Relaxed structures from a DFT study of Ru substituting for Al at the coincidence interface of RuAl(110) with Si-terminated 3C-SiC(111)

They can include metastable forms and reference structures, such as a clean host or a free molecule. Learned potentials proposed many of the starting structures, and made any amorphous part.

A periodic cell (Al77C80Ru79Si80, net moment 2.9 μB), relaxed in r2SCAN with the first 66 atoms held:
316
Lattice="-8.9482 8.4365 0 -5.9655 -12.6547 0 -0.5415 -0.1772 22.9711" pbc="T T T"
Si -8.289 -10.577 20.204
Si -5.266 -9.76 20.234
Si -10.53 -8.459 20.198
Si -4.512 -6.818 20.2
Si -12.781 -6.377 20.186
Si -9.772 -5.571 20.23
Si -6.78 -4.674 20.187
Si -14.988 -4.277 20.176
Si -3.815 -3.89 20.176
Si -11.979 -3.455 20.225
Si -9.026 -2.583 20.207
Si -6.049 -1.75 20.206
Si -3.044 -0.958 20.249
Si -11.249 -0.465 20.199
Si -8.294 0.38 20.213
Si -5.274 1.254 20.211
Si -10.504 2.497 20.154
Si -7.533 3.328 20.23
Si -9.776 5.386 20.202
Si -7.515 -7.658 20.253
C -7.003 -9.369 20.807
C -9.242 -7.257 20.842
C -3.278 -5.556 20.793
C -11.516 -5.171 20.834
C -8.513 -4.281 20.769
C -5.529 -3.414 20.829
C -2.553 -2.675 20.818
C -10.742 -2.168 20.755
C -12.961 -0.067 20.777
C -10.011 0.809 20.804
C -7.011 1.589 20.839
C -9.258 3.713 20.79
C -6.299 4.602 20.774
C -8.579 6.693 20.828
C -6.235 -6.356 20.936
C -13.73 -3.068 20.883
C -7.768 -1.312 20.882
C -4.812 -0.457 20.858
C -1.851 0.372 20.894
C -4.04 2.533 20.858
Ru -6.372 -0.106 22.499
Ru -6.388 -4.475 22.636
Ru -15.377 -4.432 22.608
Ru -3.488 -0.151 22.619
Ru -9.481 -8.559 22.699
Ru -6.478 -8.618 22.744
Ru -3.326 -4.41 22.695
Ru -9.369 -4.341 22.678
Ru -9.439 -0.077 22.74
Al -11.008 1.851 22.734
Al -10.937 -6.439 22.801
Ru -12.351 -4.352 22.76
Al -4.968 -2.362 22.795
Al -2.024 -2.256 22.817
Al -10.909 -2.214 22.808
Al -7.884 -2.237 22.832
Al -7.847 1.945 22.787
Ru -6.439 4.141 22.818
Al -7.944 6.161 22.79
Al -7.885 -10.7 22.891
Al -7.975 -6.51 22.857
Al -4.991 -6.472 22.894
Al -13.923 -2.303 22.874
Ru -12.575 -0.149 22.872
Al -4.851 2.02 22.853
Ru -9.382 3.953 22.886
Al -7.37 -4.182 1.835
Al -4.389 -4.201 1.837
Ru -5.879 -2.083 1.831
Ru -8.899 2.179 1.823
Ru -8.885 6.323 1.835
Ru -5.906 -10.545 1.908
Al -10.322 -8.409 1.906
Al -7.415 -8.406 1.863
Ru -11.86 -6.302 1.897
Ru -8.898 -6.267 1.891
Ru -5.919 -6.298 1.931
Al -13.362 -4.201 1.897
Al -10.404 -4.169 1.909
Ru -11.878 -2.056 1.881
Ru -8.87 -2.085 1.854
Ru -2.929 -2.062 1.857
Al -10.33 0.022 1.907
Al -7.376 0.029 1.865
Al -4.42 0.021 1.851
Al -1.397 0.003 1.887
Ru -11.867 2.106 1.903
Ru -5.878 2.126 1.856
Ru -2.895 2.099 1.906
Al -4.48 -8.416 1.984
Al -7.351 4.247 1.989
Al -10.451 4.254 1.952
Al -7.37 -10.536 4.035
Ru -8.865 -8.419 3.99
Ru -5.927 -8.418 4.022
Al -10.373 -6.301 4.012
Al -7.4 -6.292 4.016
Al -4.413 -6.305 4.04
Ru -14.847 -4.208 3.995
Ru -11.883 -4.197 3.994
Ru -8.882 -4.175 3.972
Ru -5.887 -4.176 3.968
Ru -2.94 -4.197 4.002
Al -13.365 -2.08 4.029
Al -10.401 -2.073 3.966
Al -7.383 -2.075 3.961
Al -4.377 -2.078 3.974
Al -1.427 -2.091 3.998
Ru -11.869 0.038 4.013
Ru -8.879 0.032 3.984
Ru -5.893 0.018 3.966
Ru -2.907 0.02 3.986
Al -10.367 2.136 4.014
Al -7.411 2.137 3.981
Al -4.408 2.127 4.008
Ru -8.901 4.241 4.002
Ru -5.881 4.237 3.999
Al -7.406 6.339 3.994
Al -10.382 -4.191 6.05
Al -10.369 -8.417 6.078
Al -7.382 -8.418 6.112
Al -4.417 -8.402 6.117
Ru -11.892 -6.298 6.102
Ru -8.871 -6.296 6.112
Al -13.374 -4.186 6.106
Al -7.394 -4.188 6.05
Al -4.398 -4.2 6.108
Ru -11.866 -2.068 6.128
Ru -8.902 -2.069 6.071
Ru -5.885 -2.1 6.08
Ru -2.906 -2.09 6.145
Al -10.388 0.043 6.094
Al -7.387 0.027 6.074
Al -4.398 0.013 6.071
Al -1.419 0.011 6.115
Ru -5.917 2.123 6.095
Ru -2.903 2.11 6.11
Ru -11.863 2.152 6.149
Al -10.384 4.244 6.117
Al -7.403 4.234 6.07
Ru -8.888 6.341 6.142
Ru -5.892 -10.524 6.166
Ru -5.905 -6.298 6.155
Ru -8.894 2.142 6.151
Ru -8.9 -4.196 8.139
Al -4.421 2.156 8.112
Al -7.395 -10.544 8.247
Ru -8.872 -8.424 8.17
Al -10.373 -6.333 8.152
Ru -14.855 -4.223 8.244
Ru -11.838 -4.197 8.166
Ru -5.935 -4.233 8.187
Ru -7.406 -2.068 8.158
Al -4.397 -2.124 8.227
Al -10.405 -2.048 8.2
Ru -5.867 0.008 8.172
Ru -2.941 -0.022 8.241
Ru -11.872 0.094 8.245
Ru -8.892 0.058 8.191
Al -7.377 2.141 8.242
Ru -8.868 4.272 8.236
Ru -5.935 4.26 8.159
Ru -5.896 -8.383 8.257
Al -7.412 -6.324 8.279
Al -4.41 -6.302 8.293
Ru -2.909 -4.181 8.274
Al -13.324 -2.069 8.281
Al -1.418 -2.086 8.334
Al -10.379 2.178 8.318
Al -7.402 6.379 8.288
Al -10.405 -8.417 10.109
Al -7.435 -8.502 10.201
Al -7.515 -4.172 10.191
Al -4.507 -4.217 10.159
Al -13.245 -4.114 10.184
Al -10.329 -4.103 10.202
Al -7.307 0.013 10.202
Al -10.411 0.11 10.238
Al -10.257 4.217 10.228
Al -7.355 4.27 10.209
Al -4.424 -8.438 10.286
Ru -5.936 -2.125 10.29
Ru -8.915 -2.039 10.276
Al -4.431 -0.119 10.296
Al -1.488 0.045 10.257
Ru -5.74 2.081 10.321
Ru -2.998 2.104 10.339
Ru -5.879 -10.544 10.369
Ru -11.812 -6.302 10.354
Ru -9.04 -6.288 10.362
Ru -11.792 -2.051 10.457
Ru -8.771 2.084 10.524
Ru -11.963 2.219 10.645
Ru -6.077 -6.29 10.818
Ru -8.818 6.544 10.783
Ru -2.895 -2.303 10.866
Si -10.402 2.402 12.531
Si -8.296 -10.54 12.601
Si -5.361 -9.773 12.587
Si -4.507 -6.831 12.607
Si -12.74 -6.391 12.559
Si -9.746 -5.512 12.576
Si -15.007 -4.197 12.623
Si -11.996 -3.298 12.62
Si -9.034 -2.534 12.619
Si -6.064 -1.659 12.6
Si -11.315 -0.588 12.641
Si -5.354 1.323 12.625
Si -7.616 3.243 12.614
Si -10.569 -8.498 12.671
Si -7.589 -7.581 12.654
Si -6.782 -4.625 12.679
Si -3.855 -3.781 12.654
Si -3.12 -0.776 12.711
Si -8.332 0.466 12.662
Si -9.813 5.43 12.666
C -3.279 -5.51 13.131
C -6.283 -6.352 13.202
C -11.51 -5.067 13.191
C -2.588 -2.522 13.219
C -8.526 6.715 13.174
C -7.07 -9.278 13.286
C -9.316 -7.211 13.288
C -8.522 -4.24 13.283
C -5.551 -3.375 13.307
C -13.75 -2.992 13.309
C -7.786 -1.257 13.282
C -4.839 -0.386 13.302
C -13.039 -0.078 13.275
C -1.819 0.422 13.292
C -10.076 0.738 13.307
C -4.063 2.508 13.343
C -9.321 3.756 13.297
C -6.35 4.569 13.252
C -10.73 -2.174 13.41
C -7.062 1.645 13.382
Si -3.298 -5.542 15.105
Si -11.518 -5.094 15.122
Si -8.54 6.703 15.134
Si -7.059 -9.3 15.172
Si -9.292 -7.21 15.18
Si -6.286 -6.371 15.154
Si -8.533 -4.248 15.167
Si -5.558 -3.397 15.178
Si -13.76 -2.989 15.177
Si -2.597 -2.55 15.164
Si -10.76 -2.158 15.233
Si -7.793 -1.282 15.173
Si -4.826 -0.418 15.183
Si -13.023 -0.06 15.161
Si -1.827 0.407 15.18
Si -10.043 0.774 15.178
Si -7.052 1.654 15.219
Si -4.061 2.505 15.209
Si -9.303 3.75 15.167
Si -6.319 4.588 15.151
C -5.035 -5.111 15.74
C -11.043 4.183 15.749
C -6.546 -10.996 15.799
C -8.777 -8.888 15.83
C -5.798 -8.055 15.793
C -11.035 -6.788 15.768
C -8.022 -5.951 15.776
C -13.264 -4.696 15.761
C -10.267 -3.863 15.818
C -7.284 -2.986 15.798
C -4.312 -2.127 15.789
C -12.511 -1.74 15.815
C -1.328 -1.309 15.762
C -9.515 -0.892 15.832
C -6.545 -0.035 15.838
C -3.554 0.807 15.826
C -11.778 1.217 15.767
C -8.803 2.061 15.801
C -5.801 2.919 15.821
C -8.052 5.015 15.772
Si -6.544 -10.998 17.686
Si -8.777 -8.887 17.712
Si -5.79 -8.065 17.698
Si -11.029 -6.794 17.672
Si -8.024 -5.959 17.686
Si -5.041 -5.119 17.654
Si -13.258 -4.692 17.665
Si -10.269 -3.856 17.705
Si -7.286 -2.992 17.684
Si -4.309 -2.149 17.687
Si -12.504 -1.738 17.697
Si -1.328 -1.321 17.681
Si -9.519 -0.886 17.698
Si -6.543 -0.033 17.712
Si -3.557 0.805 17.708
Si -11.768 1.21 17.665
Si -8.784 2.057 17.683
Si -5.796 2.923 17.695
Si -11.033 4.169 17.659
Si -8.044 5.004 17.675
C -8.274 -10.593 18.325
C -5.285 -9.768 18.322
C -10.515 -8.472 18.302
C -7.509 -7.632 18.34
C -4.548 -6.798 18.302
C -12.774 -6.379 18.291
C -9.767 -5.552 18.319
C -6.769 -4.696 18.288
C -15.003 -4.265 18.29
C -3.814 -3.848 18.277
C -12.015 -3.444 18.313
C -9.007 -2.583 18.315
C -6.036 -1.731 18.322
C -3.062 -0.898 18.337
C -11.253 -0.471 18.292
C -8.275 0.371 18.325
C -5.284 1.232 18.328
C -10.523 2.475 18.271
C -7.532 3.31 18.312
C -9.778 5.422 18.289

A slab (Al77C80Ru79Si80, net moment 15.1 μB), relaxed in r2SCAN with the first 66 atoms held:
316
Lattice="-8.9482 8.4365 0 -5.9655 -12.6547 0 0 0 33.66" pbc="T T F"
Si -3.815 -3.89 14.043
Si -0.074 -0.059 14.044
Si -10.504 2.497 14.022
Si -5.266 -9.76 14.102
Si -7.515 -7.658 14.121
Si -4.512 -6.818 14.068
Si -9.772 -5.571 14.098
Si -6.78 -4.674 14.054
Si -11.979 -3.455 14.092
Si -9.026 -2.583 14.074
Si -6.049 -1.75 14.074
Si -3.044 -0.958 14.117
Si -11.249 -0.465 14.066
Si -8.294 0.38 14.081
Si -5.274 1.254 14.079
Si -2.323 2.077 14.072
Si -7.533 3.328 14.097
Si -4.564 4.195 14.066
Si -9.776 5.386 14.07
Si -6.815 6.277 14.053
C -4.012 -8.504 14.644
C -8.513 -4.281 14.636
C -10.742 -2.168 14.622
C -6.299 4.602 14.642
C -7.003 -9.369 14.675
C -9.242 -7.257 14.709
C -3.278 -5.556 14.661
C -11.516 -5.171 14.701
C -5.529 -3.414 14.696
C -2.553 -2.675 14.686
C -7.768 -1.312 14.749
C -4.812 -0.457 14.726
C -10.011 0.809 14.672
C -7.011 1.589 14.706
C -4.04 2.533 14.726
C -9.258 3.713 14.658
C -8.579 6.693 14.696
C -6.235 -6.356 14.803
C -13.73 -3.068 14.751
C -1.851 0.372 14.762
Ru -6.372 -0.106 16.366
Ru -6.388 -4.475 16.504
Ru -9.369 -4.341 16.546
Ru -3.488 -0.151 16.487
Ru -0.463 -0.214 16.475
Ru -9.481 -8.559 16.567
Ru -6.478 -8.618 16.611
Ru -12.351 -4.352 16.628
Ru -3.326 -4.41 16.563
Ru -9.439 -0.077 16.608
Al -11.008 1.851 16.601
Al -7.975 -6.51 16.725
Al -10.937 -6.439 16.668
Al -4.968 -2.362 16.663
Al -13.923 -2.303 16.742
Al -2.024 -2.256 16.685
Al -10.909 -2.214 16.676
Al -7.884 -2.237 16.699
Ru -12.575 -0.149 16.739
Al -7.847 1.945 16.654
Al -4.851 2.02 16.721
Ru -6.439 4.141 16.685
Al -7.944 6.161 16.658
Al -7.885 -10.7 16.758
Al -4.991 -6.472 16.762
Ru -9.382 3.953 16.754
Si -5.339 -9.701 6.504
Si -7.564 -7.612 6.519
Si -4.591 -6.765 6.51
Si -9.779 -5.51 6.52
Si -6.808 -4.667 6.521
Si -3.834 -3.812 6.505
Si -9.024 -2.555 6.514
Si -6.063 -1.706 6.512
Si -3.094 -0.865 6.515
Si -11.296 -0.419 6.507
Si -0.132 -0.042 6.513
Si -8.303 0.4 6.506
Si -5.321 1.243 6.514
Si -2.344 2.081 6.515
Si -10.543 2.509 6.501
Si -7.565 3.346 6.508
Si -4.574 4.193 6.519
Si -9.81 5.456 6.513
Si -6.839 6.286 6.514
Si -12.04 -3.395 6.851
C -7.062 -9.308 7.13
C -4.079 -8.464 7.121
C -9.297 -7.198 7.138
C -6.317 -6.359 7.139
C -3.332 -5.513 7.108
C -11.535 -5.098 7.105
C -8.546 -4.247 7.134
C -5.566 -3.402 7.125
C -13.781 -2.98 7.093
C -2.586 -2.558 7.128
C -10.78 -2.133 7.095
C -7.798 -1.291 7.132
C -4.82 -0.448 7.136
C -1.842 0.392 7.14
C -10.038 0.814 7.122
C -7.056 1.657 7.126
C -4.071 2.502 7.135
C -9.296 3.766 7.12
C -6.311 4.609 7.123
C -8.556 6.716 7.133
Si -7.055 -9.307 9.032
Si -4.072 -8.467 9.028
Si -9.287 -7.205 9.039
Si -6.307 -6.364 9.038
Si -3.326 -5.519 9.012
Si -8.535 -4.254 9.041
Si -5.557 -3.409 9.026
Si -2.583 -2.567 9.027
Si -7.788 -1.297 9.032
Si -4.815 -0.454 9.035
Si -1.84 0.384 9.039
Si -10.035 0.813 9.023
Si -7.051 1.653 9.026
Si -4.067 2.498 9.037
Si -9.293 3.757 9.021
Si -6.312 4.599 9.026
Si -8.555 6.705 9.037
Si -11.528 -5.102 9.066
Si -13.776 -2.983 9.06
Si -10.773 -2.138 9.063
C -6.555 -11.005 9.649
C -11.028 -6.79 9.648
C -5.056 -5.104 9.639
C -13.27 -4.681 9.648
C -2.078 -4.262 9.636
C -12.514 -1.73 9.646
C -9.524 -0.882 9.638
C -11.771 1.224 9.634
C -8.784 2.065 9.641
C -5.801 2.912 9.646
C -8.043 5.013 9.647
C -8.781 -8.895 9.661
C -5.802 -8.059 9.658
C -8.041 -5.947 9.662
C -10.274 -3.838 9.66
C -7.288 -2.992 9.652
C -4.313 -2.146 9.654
C -1.337 -1.307 9.659
C -6.545 -0.036 9.657
C -3.565 0.803 9.664
Si -5.049 -5.112 11.533
Si -2.075 -4.268 11.533
Si -9.524 -0.885 11.546
Si -11.764 1.212 11.535
Si -8.777 2.058 11.541
Si -5.797 2.916 11.546
Si -8.044 5.001 11.55
Si -6.545 -11.003 11.556
Si -8.778 -8.89 11.566
Si -5.79 -8.066 11.565
Si -11.029 -6.794 11.555
Si -8.032 -5.955 11.564
Si -13.264 -4.684 11.553
Si -10.27 -3.843 11.575
Si -7.284 -2.996 11.551
Si -4.31 -2.156 11.552
Si -12.502 -1.734 11.561
Si -1.335 -1.32 11.559
Si -6.543 -0.034 11.559
Si -3.561 0.801 11.565
C -3.81 -3.849 12.146
C -11.251 -0.473 12.144
C -10.515 2.471 12.134
C -5.283 -9.77 12.176
C -7.514 -7.635 12.196
C -4.548 -6.798 12.163
C -9.774 -5.544 12.182
C -6.776 -4.695 12.159
C -12.014 -3.436 12.172
C -9.008 -2.576 12.166
C -6.039 -1.73 12.176
C -3.068 -0.897 12.201
C -0.092 -0.045 12.161
C -8.276 0.367 12.167
C -5.287 1.23 12.178
C -2.311 2.06 12.175
C -7.527 3.307 12.17
C -4.55 4.177 12.154
C -9.775 5.423 12.16
C -6.809 6.278 12.154
Ru -6.446 -10.723 18.743
Al -7.958 -8.584 18.706
Ru -12.398 -6.479 18.739
Ru -3.459 -6.506 18.741
Ru -9.441 -6.445 18.727
Al -13.894 -4.378 18.743
Al -7.914 -4.36 18.679
Al -4.936 -4.379 18.68
Ru -9.408 -2.261 18.696
Ru -6.423 -2.258 18.671
Ru -12.409 -2.236 18.725
Ru -3.475 -2.239 18.697
Al -10.872 -0.157 18.746
Al -4.963 -0.154 18.696
Al -1.944 -0.174 18.729
Al -7.913 -0.148 18.705
Ru -3.437 1.926 18.741
Ru -9.438 1.997 18.667
Ru -6.419 1.952 18.694
Al -4.901 4.068 18.749
Ru -9.423 6.147 18.676
Al -5.018 -8.594 18.821
Ru -6.463 -6.477 18.766
Al -10.94 -4.347 18.76
Al -10.991 4.077 18.788
Al -7.884 4.071 18.831
Ru -9.411 -8.591 20.841
Ru -9.415 -4.36 20.836
Ru -6.439 -4.364 20.814
Ru -3.482 -4.372 20.844
Al -13.897 -2.263 20.847
Al -10.908 -2.255 20.83
Al -7.923 -2.255 20.818
Al -4.955 -2.257 20.826
Al -1.971 -2.266 20.82
Ru -6.439 -0.15 20.816
Ru -3.46 -0.161 20.835
Ru -0.471 -0.167 20.833
Ru -9.411 -0.142 20.826
Al -10.909 1.958 20.833
Al -7.937 1.962 20.812
Al -4.944 1.951 20.843
Ru -9.439 4.064 20.842
Al -7.932 6.163 20.831
Al -7.927 -10.716 20.857
Ru -6.466 -8.596 20.862
Al -10.912 -6.477 20.851
Al -7.948 -6.472 20.852
Al -4.951 -6.485 20.857
Ru -12.41 -4.375 20.852
Ru -12.403 -0.148 20.857
Ru -6.416 4.058 20.859
Al -10.91 -4.372 22.943
Al -7.928 -4.368 22.941
Ru -9.421 -2.259 22.948
Ru -6.439 -2.261 22.949
Al -10.909 -0.153 22.945
Al -7.926 -0.151 22.938
Al -4.949 -0.15 22.936
Al -1.969 -0.154 22.942
Ru -9.424 1.952 22.948
Al -7.951 4.065 22.924
Ru -9.431 6.173 22.946
Ru -6.433 -10.706 22.96
Al -7.921 -8.591 22.95
Al -4.959 -8.589 22.96
Ru -12.411 -6.494 22.96
Ru -9.419 -6.489 22.967
Ru -6.442 -6.476 22.959
Ru -3.455 -6.481 22.965
Al -13.899 -4.379 22.95
Al -4.958 -4.373 22.951
Ru -12.404 -2.26 22.957
Ru -3.46 -2.268 22.95
Ru -6.445 1.968 22.954
Ru -3.455 1.967 22.961
Al -10.913 4.063 22.954
Al -4.938 4.067 22.961
Al -7.925 -10.707 25.041
Al -10.918 -6.462 25.037
Ru -12.409 -4.365 25.045
Ru -9.424 -4.366 25.045
Ru -6.442 -4.369 25.046
Ru -3.449 -4.379 25.043
Ru -9.422 -0.158 25.039
Ru -6.436 -0.16 25.041
Ru -3.454 -0.162 25.044
Ru -0.478 -0.155 25.046
Ru -12.412 -0.146 25.045
Al -7.938 1.942 25.04
Al -4.947 1.935 25.032
Al -7.941 6.182 25.035
Ru -9.434 -8.59 25.098
Ru -6.471 -8.588 25.066
Al -7.926 -6.47 25.051
Al -4.96 -6.483 25.071
Al -13.906 -2.252 25.069
Al -10.92 -2.257 25.062
Al -7.93 -2.263 25.061
Al -4.942 -2.271 25.06
Al -1.958 -2.275 25.061
Al -10.901 1.958 25.068
Ru -9.391 4.061 25.057
Ru -6.433 4.062 25.088
Al -4.963 -8.579 27.139
Ru -12.411 -6.476 27.134
Ru -9.441 -6.469 27.14
Al -10.928 -4.351 27.125
Al -4.946 -4.384 27.128
Al -13.912 -4.33 27.132
Al -7.933 -4.342 27.136
Al -7.931 -0.19 27.129
Al -4.937 -0.177 27.123
Al -1.953 -0.192 27.134
Al -10.912 -0.145 27.125
Ru -6.428 1.939 27.132
Ru -3.458 1.951 27.135
Al -10.896 4.055 27.132
Ru -6.491 -10.684 27.163
Al -7.967 -8.574 27.209
Ru -6.478 -6.474 27.167
Ru -3.454 -6.482 27.156
Ru -9.435 -2.26 27.156
Ru -6.426 -2.271 27.155
Ru -3.443 -2.281 27.156
Ru -12.419 -2.245 27.159
Ru -9.381 1.948 27.158
Al -7.899 4.05 27.2
Ru -4.957 4.063 27.156
Ru -9.373 6.162 27.156
